Relaxed structures: P6/mmm YCu5(0001) on Fm-3m Pd(111)

4 cells of YCu5(0001) on 13 of Pd(111), with [2-1-10] along [3-41]; the film is strained by −0.5% and −0.5% in the plane and +0.6% along its normal. The learned potential PET-MAD placed the film on the substrate, for up to three pairs of terminations. DFT then relaxed up to 6 Å on each side of the interface, with the rest of the substrate held and the rest of the film rigid, and the same atoms of each slab alone.

The interface (60 Cu, 78 Pd and 12 Y atoms), relaxed in r2SCAN+rVV10:
150
Lattice="-2.7557 9.5462 0 -6.8894 -7.1597 0 0 0 38.4" pbc="T T F"
Pd -6.887 -3.978 7.523
Pd -4.131 -3.978 7.523
Pd -8.265 -1.591 7.523
Pd -5.509 -1.591 7.523
Pd -2.753 -1.591 7.523
Pd -6.887 0.795 7.523
Pd -4.131 0.795 7.523
Pd -1.375 0.795 7.523
Pd -8.265 3.182 7.523
Pd -5.509 3.182 7.523
Pd -2.753 3.182 7.523
Pd -4.131 5.568 7.523
Pd -2.753 7.955 7.523
Pd -6.888 -5.572 9.778
Pd -5.511 -3.185 9.778
Pd -6.888 -0.799 9.778
Pd -4.133 -0.799 9.778
Pd -1.377 -0.799 9.778
Pd -8.266 1.588 9.778
Pd -5.511 1.588 9.778
Pd -2.755 1.588 9.778
Pd -6.888 3.975 9.778
Pd -4.133 3.974 9.778
Pd -1.377 3.975 9.778
Pd -5.511 6.361 9.778
Pd -2.755 6.361 9.778
Pd -5.511 -4.773 12.006
Pd -6.889 -2.387 12.006
Pd -4.134 -2.387 12.006
Pd -8.267 0 12.006
Pd -5.512 0 12.006
Pd -2.756 0 12.006
Pd 0 0 12.006
Pd -6.889 2.387 12.006
Pd -4.134 2.387 12.006
Pd -1.378 2.387 12.006
Pd -5.512 4.773 12.006
Pd -2.756 4.773 12.006
Pd -4.134 7.16 12.006
Pd -6.892 -3.961 14.242
Pd -4.141 -3.951 14.241
Pd -8.284 -1.578 14.246
Pd -5.524 -1.575 14.241
Pd -2.767 -1.555 14.246
Pd -6.907 0.811 14.244
Pd -4.154 0.813 14.237
Pd -1.38 0.814 14.245
Pd -5.521 3.211 14.238
Pd -2.759 3.199 14.235
Pd -4.141 5.599 14.242
Pd -8.264 3.199 14.251
Pd -2.765 7.977 14.255
Pd -6.878 -5.539 16.491
Pd -5.521 -3.144 16.507
Pd -6.923 -0.778 16.485
Pd -4.183 -0.755 16.5
Pd -1.39 -0.762 16.514
Pd -8.291 1.635 16.514
Pd -5.55 1.644 16.468
Pd -2.781 1.609 16.462
Pd -6.883 4.048 16.501
Pd -4.126 4.03 16.463
Pd -1.373 3.986 16.493
Pd -5.527 6.438 16.48
Pd -2.757 6.41 16.508
Pd -4.177 2.43 18.682
Pd -2.671 4.767 18.738
Pd -5.538 -4.711 18.812
Pd -6.868 -2.369 18.813
Pd -4.158 -2.369 18.807
Pd -2.854 -0.021 18.754
Pd -0.064 0.02 18.824
Pd -8.273 0.065 18.82
Pd -5.626 0.099 18.768
Pd -1.421 2.304 18.752
Pd -6.942 2.52 18.759
Pd -5.423 4.866 18.753
Pd -4.106 7.17 18.818
Cu -6.299 -5.88 20.903
Cu -5.456 -3.174 20.883
Cu -2.74 -2.594 20.895
Cu -7.366 -1.073 20.897
Cu -1.846 0.643 20.873
Cu -6.752 1.34 20.881
Cu -3.684 5.215 20.89
Cu -4.035 2.389 21.044
Y -4.539 -0.45 21.097
Y -1.372 3.443 21.097
Y -6.316 4.181 21.102
Y -2.729 7.964 21.129
Cu -2.322 -0.99 22.926
Cu -7.887 2.55 22.94
Cu -2.039 5.615 22.934
Cu -5.825 -4.564 22.952
Cu -4.082 -2.8 22.959
Cu -6.479 -2.166 22.959
Cu -7.167 0.188 23.001
Cu -0.627 0.814 22.995
Cu -3.001 1.412 22.999
Cu -5.454 1.946 22.984
Cu -3.767 3.808 22.994
Cu -4.453 6.166 23.002
Cu -6.125 -5.964 24.981
Cu -5.46 -3.179 24.976
Cu -2.711 -2.356 24.983
Cu -7.539 -1.209 24.983
Y -4.782 -0.391 25.032
Cu -2.016 0.379 24.993
Cu -6.84 1.611 24.991
Cu -4.084 2.392 24.991
Y -1.322 3.172 25.029
Y -6.139 4.393 25.034
Cu -3.374 5.177 24.992
Y -2.699 7.958 25.037
Cu -5.805 -4.568 27.01
Cu -4.079 -2.78 27.01
Cu -6.49 -2.183 27.008
Cu -2.36 -0.989 27.01
Cu -7.183 0.205 27.01
Cu -0.635 0.799 27.01
Cu -3.046 1.397 27.008
Cu -5.457 1.993 27.01
Cu -7.868 2.591 27.008
Cu -3.738 3.784 27.01
Cu -2.012 5.573 27.01
Cu -4.424 6.17 27.008
Cu -6.144 -5.96 29.001
Cu -5.458 -3.175 29
Cu -2.699 -2.381 29.001
Cu -7.521 -1.187 29.001
Cu -2.013 0.405 29
Cu -6.836 1.598 29
Cu -4.077 2.393 29.001
Cu -3.391 5.178 29
Y -4.768 -0.393 29.079
Y -1.323 3.187 29.079
Y -6.146 4.38 29.079
Y -2.701 7.96 29.079
Cu -5.808 -4.567 30.956
Cu -4.081 -2.782 30.954
Cu -6.494 -2.183 30.956
Cu -2.363 -0.987 30.956
Cu -7.186 0.206 30.956
Cu -0.636 0.798 30.954
Cu -3.05 1.397 30.956
Cu -5.459 1.991 30.954
Cu -7.872 2.59 30.956
Cu -3.741 3.786 30.956
Cu -2.014 5.571 30.954
Cu -4.427 6.17 30.956

The strained slab of P6/mmm YCu5(0001) alone (60 Cu and 12 Y atoms), relaxed in r2SCAN+rVV10:
72
Lattice="-2.7557 9.5462 0 -6.8894 -7.1597 0 0 0 23.04" pbc="T T F"
Cu -6.143 -5.983 6.543
Cu -5.446 -3.165 6.543
Cu -2.698 -2.404 6.543
Cu -7.521 -1.21 6.543
Cu -2.001 0.415 6.543
Cu -6.824 1.609 6.543
Cu -4.076 2.37 6.543
Cu -3.379 5.188 6.543
Y -4.761 -0.398 6.665
Y -1.316 3.182 6.665
Y -6.139 4.375 6.665
Y -2.694 7.955 6.665
Cu -5.794 -4.574 8.546
Cu -2.349 -0.994 8.546
Cu -7.172 0.2 8.546
Cu -3.727 3.779 8.546
Cu -4.072 -2.784 8.552
Cu -6.483 -2.187 8.552
Cu -0.627 0.796 8.552
Cu -3.038 1.393 8.552
Cu -5.45 1.989 8.552
Cu -7.861 2.586 8.552
Cu -2.005 5.569 8.552
Cu -4.416 6.166 8.552
Y -4.76 -0.397 10.544
Y -1.316 3.182 10.544
Y -6.138 4.376 10.544
Y -2.694 7.956 10.544
Cu -6.138 -5.963 10.562
Cu -5.45 -3.185 10.562
Cu -2.693 -2.383 10.562
Cu -7.516 -1.19 10.562
Cu -2.005 0.395 10.562
Cu -6.828 1.589 10.562
Cu -4.071 2.39 10.562
Cu -3.383 5.168 10.562
Cu -5.796 -4.573 12.565
Cu -4.071 -2.785 12.565
Cu -6.482 -2.187 12.563
Cu -2.351 -0.993 12.565
Cu -7.174 0.2 12.565
Cu -0.626 0.795 12.565
Cu -3.037 1.393 12.563
Cu -5.449 1.988 12.565
Cu -7.86 2.586 12.563
Cu -3.729 3.78 12.565
Cu -2.004 5.568 12.565
Cu -4.415 6.166 12.563
Cu -6.135 -5.965 14.556
Cu -5.449 -3.18 14.555
Cu -2.69 -2.385 14.556
Cu -7.513 -1.192 14.556
Y -4.759 -0.398 14.634
Cu -2.005 0.4 14.555
Cu -6.827 1.593 14.555
Cu -4.068 2.388 14.556
Y -1.315 3.182 14.634
Y -6.137 4.375 14.634
Cu -3.382 5.173 14.555
Y -2.692 7.955 14.634
Cu -5.799 -4.572 16.511
Cu -4.072 -2.787 16.509
Cu -6.486 -2.187 16.512
Cu -2.355 -0.992 16.511
Cu -7.177 0.202 16.511
Cu -0.628 0.793 16.509
Cu -3.041 1.393 16.512
Cu -5.45 1.986 16.509
Cu -7.864 2.586 16.512
Cu -3.733 3.781 16.511
Cu -2.006 5.566 16.509
Cu -4.419 6.166 16.512

The interface (60 Cu, 78 Pd and 12 Y atoms), relaxed in r2SCAN+rVV10:
150
Lattice="-2.7557 9.5462 0 -6.8894 -7.1597 0 0 0 38.4" pbc="T T F"
Pd -6.887 -3.978 7.555
Pd -4.131 -3.978 7.555
Pd -8.265 -1.591 7.555
Pd -5.509 -1.591 7.555
Pd -2.753 -1.591 7.555
Pd -6.887 0.795 7.555
Pd -4.131 0.795 7.555
Pd -1.375 0.795 7.555
Pd -8.265 3.182 7.555
Pd -5.509 3.182 7.555
Pd -2.753 3.182 7.555
Pd -4.131 5.568 7.555
Pd -2.753 7.955 7.555
Pd -6.888 -5.572 9.81
Pd -5.511 -3.185 9.81
Pd -6.888 -0.799 9.81
Pd -4.133 -0.799 9.81
Pd -1.377 -0.799 9.81
Pd -8.266 1.588 9.81
Pd -5.511 1.588 9.81
Pd -2.755 1.588 9.81
Pd -6.888 3.975 9.81
Pd -4.133 3.974 9.81
Pd -1.377 3.975 9.81
Pd -5.511 6.361 9.81
Pd -2.755 6.361 9.81
Pd -5.511 -4.773 12.038
Pd -6.889 -2.387 12.038
Pd -4.134 -2.387 12.038
Pd -8.267 0 12.038
Pd -5.512 0 12.038
Pd -2.756 0 12.038
Pd 0 0 12.038
Pd -6.889 2.387 12.038
Pd -4.134 2.387 12.038
Pd -1.378 2.387 12.038
Pd -5.512 4.773 12.038
Pd -2.756 4.773 12.038
Pd -4.134 7.16 12.038
Pd -6.895 -3.964 14.275
Pd -4.133 -3.938 14.264
Pd -8.269 -1.582 14.266
Pd -5.52 -1.567 14.259
Pd -2.755 -1.557 14.275
Pd -6.906 0.822 14.276
Pd -4.158 0.819 14.265
Pd -1.387 0.814 14.284
Pd -8.275 3.211 14.282
Pd -5.52 3.215 14.284
Pd -2.769 3.2 14.286
Pd -4.134 5.591 14.284
Pd -2.757 7.98 14.282
Pd -6.926 -5.559 16.549
Pd -5.531 -3.119 16.502
Pd -6.882 -0.753 16.505
Pd -4.156 -0.76 16.502
Pd -1.344 -0.753 16.549
Pd -2.814 1.599 16.507
Pd -8.292 1.682 16.545
Pd -5.555 1.654 16.521
Pd -1.388 3.986 16.523
Pd -6.904 4.089 16.504
Pd -5.495 6.434 16.52
Pd -2.71 6.392 16.503
Pd -4.14 4.029 16.561
Pd -5.673 -4.664 18.729
Pd -2.743 -0.119 18.73
Pd -8.146 0.151 18.724
Pd -1.516 2.328 18.733
Pd -6.922 2.598 18.73
Pd -3.994 7.138 18.73
Pd -4.143 -2.397 18.803
Pd -6.949 -2.317 18.816
Pd -5.471 0.079 18.815
Pd -4.192 2.399 18.821
Pd -2.704 4.8 18.826
Pd -5.528 4.878 18.826
Pd -6.893 -7.121 19.652
Cu -5.634 -3.009 20.845
Cu -4.178 -0.945 20.847
Cu -2.939 3.17 20.849
Cu -7.377 -4.694 20.907
Cu -1.847 -1.602 20.912
Cu -6.698 -0.718 20.85
Cu -2.334 0.821 20.906
Cu -7.292 1.629 20.9
Cu -5.46 3.402 20.851
Cu -7.791 4.057 20.903
Cu -4.004 5.469 20.85
Cu -2.258 7.153 20.907
Y -6.881 -7.128 22.632
Y -4.814 1.225 22.646
Y -3.438 -3.549 22.668
Y -8.259 -2.353 22.656
Cu -6.126 -4.336 22.898
Cu -5.501 -1.561 22.851
Cu -2.784 -0.706 22.901
Cu -7.596 0.374 22.899
Cu -2.03 2.08 22.899
Cu -6.847 3.155 22.897
Cu -4.125 4.01 22.852
Cu -3.502 6.785 22.899
Cu -7.547 -4.732 24.874
Cu -5.82 -2.951 24.873
Cu -1.731 -1.749 24.875
Cu -4.136 -1.143 24.873
Cu -6.545 -0.589 24.872
Cu -2.4 0.65 24.877
Cu -7.223 1.798 24.877
Cu -3.077 3.036 24.872
Cu -5.487 3.588 24.871
Cu -7.891 4.196 24.874
Cu -3.801 5.398 24.873
Cu -2.075 7.178 24.874
Y -6.878 -7.13 26.844
Y -3.434 -3.55 26.844
Y -8.256 -2.357 26.844
Y -4.812 1.223 26.844
Cu -6.189 -4.345 26.881
Cu -5.5 -1.561 26.881
Cu -2.744 -0.765 26.881
Cu -7.567 0.428 26.881
Cu -2.055 2.019 26.881
Cu -6.878 3.212 26.881
Cu -4.122 4.008 26.881
Cu -3.433 6.792 26.881
Cu -5.155 -5.339 28.891
Cu -7.567 -4.742 28.891
Cu -5.845 -2.953 28.891
Cu -1.71 -1.759 28.891
Cu -4.123 -1.162 28.891
Cu -6.533 -0.566 28.891
Cu -8.945 0.031 28.891
Cu -2.4 0.627 28.891
Cu -7.223 1.82 28.891
Cu -3.088 3.014 28.891
Cu -5.501 3.611 28.891
Cu -3.778 5.4 28.891
Y -6.881 -7.13 30.702
Y -3.437 -3.55 30.702
Y -8.259 -2.357 30.702
Y -4.814 1.223 30.702
Cu -6.189 -4.344 30.916
Cu -5.503 -1.561 30.914
Cu -2.745 -0.765 30.916
Cu -7.567 0.429 30.916
Cu -2.058 2.019 30.914
Cu -6.881 3.212 30.914
Cu -4.123 4.008 30.916
Cu -3.436 6.792 30.914

The strained slab of P6/mmm YCu5(0001) alone (60 Cu and 12 Y atoms), relaxed in r2SCAN+rVV10:
72
Lattice="-2.7557 9.5462 0 -6.8894 -7.1597 0 0 0 23.04" pbc="T T F"
Cu -7.543 -4.751 6.534
Cu -5.827 -2.957 6.532
Cu -4.097 -1.175 6.532
Cu -6.507 -0.568 6.531
Cu -8.921 0.022 6.534
Cu -2.378 0.623 6.533
Cu -7.202 1.815 6.533
Cu -3.067 3.006 6.531
Cu -5.478 3.605 6.532
Cu -7.887 4.201 6.533
Cu -3.752 5.395 6.532
Cu -4.443 7.782 6.533
Y -8.232 -2.363 8.389
Y -4.786 1.217 8.391
Y -9.609 2.41 8.389
Y -6.165 5.991 8.39
Cu -6.166 -4.351 8.489
Cu -5.477 -1.565 8.489
Cu -2.718 -0.772 8.489
Cu -7.54 0.423 8.489
Cu -2.032 2.013 8.49
Cu -6.854 3.208 8.49
Cu -4.098 4.003 8.488
Cu -3.409 6.787 8.49
Cu -7.543 -4.748 10.477
Cu -5.823 -2.958 10.478
Cu -4.097 -1.17 10.477
Cu -6.507 -0.572 10.479
Cu -8.918 0.024 10.478
Cu -2.377 0.62 10.479
Cu -7.198 1.815 10.478
Cu -3.064 3.007 10.478
Cu -5.475 3.606 10.478
Cu -7.886 4.202 10.478
Cu -3.753 5.393 10.478
Cu -4.441 7.78 10.479
Y -8.23 -2.363 12.438
Y -4.786 1.217 12.438
Y -9.608 2.41 12.438
Y -6.164 5.99 12.438
Cu -6.163 -4.351 12.474
Cu -5.474 -1.567 12.475
Cu -2.719 -0.771 12.474
Cu -7.541 0.422 12.474
Cu -2.03 2.013 12.475
Cu -6.852 3.206 12.475
Cu -4.096 4.002 12.474
Cu -3.408 6.786 12.475
Cu -7.542 -4.748 14.485
Cu -5.819 -2.959 14.485
Cu -4.097 -1.168 14.485
Cu -6.507 -0.572 14.484
Cu -8.919 0.025 14.485
Cu -2.375 0.621 14.485
Cu -7.197 1.814 14.485
Cu -3.062 3.008 14.484
Cu -5.475 3.605 14.485
Cu -7.885 4.201 14.484
Cu -3.752 5.394 14.485
Cu -4.44 7.781 14.484
Y -8.233 -2.363 16.295
Y -4.789 1.217 16.295
Y -9.611 2.41 16.295
Y -6.167 5.99 16.295
Cu -6.164 -4.35 16.509
Cu -5.477 -1.567 16.508
Cu -2.719 -0.771 16.509
Cu -7.542 0.423 16.509
Cu -2.032 2.013 16.508
Cu -6.855 3.206 16.508
Cu -4.097 4.002 16.509
Cu -3.41 6.786 16.508
